Relaxed crystal structures

AlTaN2 (P63/mmc), relaxed in r2SCANh:
{"group": "P6_3/mmc", "cell": {"a": 2.904, "c": 10.248}, "sites": [["Al", "2a", 0, 0, 0], ["Ta", "2d", "1/3", "2/3", 0.75], ["N", "4f", "1/3", "2/3", 0.11]]}

Al4TaN5 (P3m1), relaxed in r2SCAN:
{"group": "P3m1", "cell": {"a": 3.071, "c": 12.859}, "sites": [["Ta", "1c", "2/3", "1/3", 0], ["Al", "1a", 0, 0, 0.2346], ["Al", "1b", "1/3", "2/3", 0.43], ["Al", "1a", 0, 0, 0.6262], ["Al", "1b", "1/3", "2/3", 0.8218], ["N", "1a", 0, 0, 0.091], ["N", "1b", "1/3", "2/3", 0.2854], ["N", "1a", 0, 0, 0.4816], ["N", "1b", "1/3", "2/3", 0.6775], ["N", "1a", 0, 0, 0.8749]]}

Ta2Si3N6 (R-3m), relaxed in r2SCAN:
{"group": "R-3m", "cell": {"a": 2.893, "c": 46.228}, "sites": [["Si", "3a", 0, 0, 0], ["Si", "6c", 0, 0, 0.7889], ["Ta", "6c", 0, 0, 0.3904], ["N", "6c", 0, 0, 0.6882], ["N", "6c", 0, 0, 0.7513], ["N", "6c", 0, 0, 0.1328]]}

Be3Ta2N4 (P63/mmc), relaxed in r2SCAN:
{"group": "P6_3/mmc", "cell": {"a": 5.878, "c": 10.263}, "sites": [["Ta", "2b", 0, 0, 0.25], ["Ta", "6h", 0.5042, 0.0084, 0.25], ["Be", "12k", 0.1766, 0.3532, 0.0548], ["N", "4f", "1/3", "2/3", 0.1139], ["N", "12k", 0.839, 0.678, 0.1102]]}

AlTa2N3 (P63/mmc), relaxed in r2SCAN:
{"group": "P6_3/mmc", "cell": {"a": 2.922, "c": 16.016}, "sites": [["Al", "2a", 0, 0, 0], ["Ta", "4f", "1/3", "2/3", 0.6603], ["N", "4f", "1/3", "2/3", 0.0704], ["N", "2c", "1/3", "2/3", 0.25]]}

Be3TaN3 (P63/mmc), relaxed in r2SCAN:
{"group": "P6_3/mmc", "cell": {"a": 2.891, "c": 30.681}, "sites": [["Ta", "4f", "1/3", "2/3", 0.703], ["Be", "4f", "1/3", "2/3", 0.0246], ["Be", "4e", 0, 0, 0.0787], ["Be", "4f", "1/3", "2/3", 0.133], ["N", "2a", 0, 0, 0], ["N", "4f", "1/3", "2/3", 0.0788], ["N", "4e", 0, 0, 0.1554], ["N", "2b", 0, 0, 0.25]]}

Be3TaN3 (P63/mmc), relaxed in r2SCAN:
{"group": "P6_3/mmc", "cell": {"a": 5.842, "c": 14.948}, "sites": [["Ta", "2d", "1/3", "2/3", 0.75], ["Ta", "6h", 0.1621, 0.3242, 0.25], ["Be", "12k", 0.8307, 0.6614, 0.039], ["Be", "12k", 0.4882, 0.9764, 0.1159], ["N", "2a", 0, 0, 0], ["N", "6g", 0.5, 0, 0], ["N", "4f", "1/3", "2/3", 0.1575], ["N", "12k", 0.8261, 0.6522, 0.1531]]}
